Relaxed structures: CsY2CAs

The amount of Ca in strained CsY2CAs was varied, by putting it in place of one Y atom in cells of 30, 20 and 10 atoms. In each cell the atoms and the lattice normal to the strained plane relaxed.

CsY2CAs (P4mm), under +1% of biaxial strain in the (001) plane (on the ordered crystal's own axes), relaxed in PBE (VASP):
{"group": "P4mm", "cell": {"a": 4.844, "c": 7.606}, "sites": [["As", "1a", 0, 0, 0.6482], ["C", "1b", 0.5, 0.5, 0.3707], ["Cs", "1b", 0.5, 0.5, 0.9159], ["Y", "2c", 0, 0.5, 0.4413]]}

Ca substituting for Y in CsY2CAs (P4mm), under +1% of biaxial strain in the (001) plane (on the ordered crystal's own axes), 8.33% Ca, spin-polarized, relaxed in PBE (VASP):
30
Lattice="4.8441 4.8441 -7.6054 -4.8441 -4.8441 -7.6054 -9.6882 4.8441 0" pbc="T T T"
C -7.088 2.419 -12.387
C -2.386 2.412 -12.364
Ca -9.688 2.422 -11.935
Y -4.792 2.406 -11.865
Y 0.014 2.404 -11.867
Y -2.409 -0.051 -11.809
Y -7.255 4.795 -11.822
As -4.844 0 -10.255
As 0.013 0.035 -10.271
As -4.821 4.844 -10.278
Cs -7.273 -2.431 -8.273
Cs -12.071 2.413 -8.287
Cs -7.305 2.431 -8.287
Cs -2.415 2.431 -8.273
Cs 2.377 2.424 -8.263
Cs -2.377 7.264 -8.263
C -2.458 2.432 -4.759
C 2.244 2.425 -4.781
C -12.092 2.415 -4.747
C -7.285 2.43 -4.747
Y -7.259 0.001 -4.262
Y -2.429 -0.001 -4.262
Y -4.858 2.44 -4.261
Y -0.052 2.438 -4.259
Y -9.688 2.422 -4.237
Y -7.277 4.893 -4.216
Y -2.435 4.895 -4.204
As -4.844 0 -2.706
As -0.023 0 -2.673
As -4.857 4.809 -2.665

Ca substituting for Y in CsY2CAs (P4mm), under +1% of biaxial strain in the (001) plane (on the ordered crystal's own axes), 12.5% Ca, spin-polarized, relaxed in PBE (VASP):
{"group": "Imm2", "cell": {"a": 9.688, "b": 9.688, "c": 15.212}, "sites": [["As", "4c", 0.2445, 0.5, 0.0741], ["As", "4c", 0.2486, 0, 0.0748], ["C", "4d", 0, 0.2479, 0.9387], ["C", "4d", 0, 0.2636, 0.4362], ["Ca", "2a", 0, 0, 0.4657], ["Cs", "4d", 0, 0.2456, 0.7048], ["Cs", "4d", 0, 0.254, 0.2058], ["Y", "2a", 0, 0, 0.9709], ["Y", "2b", 0, 0.5, 0.4692], ["Y", "2b", 0, 0.5, 0.9695], ["Y", "8e", 0.2478, 0.2493, 0.4727]]}

Ca substituting for Y in CsY2CAs (P4mm), under +1% of biaxial strain in the (001) plane (on the ordered crystal's own axes), 25% Ca, relaxed in PBE (VASP):
10
Lattice="4.8441 -4.8441 0 4.8441 4.8441 0 -4.8441 0 7.6058" pbc="T T T"
C 2.545 -2.422 2.857
C 2.299 2.422 2.857
Y 4.844 -2.422 3.28
Ca 4.844 2.422 3.251
Y 2.422 0 3.459
Y 7.266 0 3.459
As 0 0.038 4.949
As 4.844 -0.038 4.949
Cs 2.378 -2.422 6.899
Cs 2.466 2.422 6.899
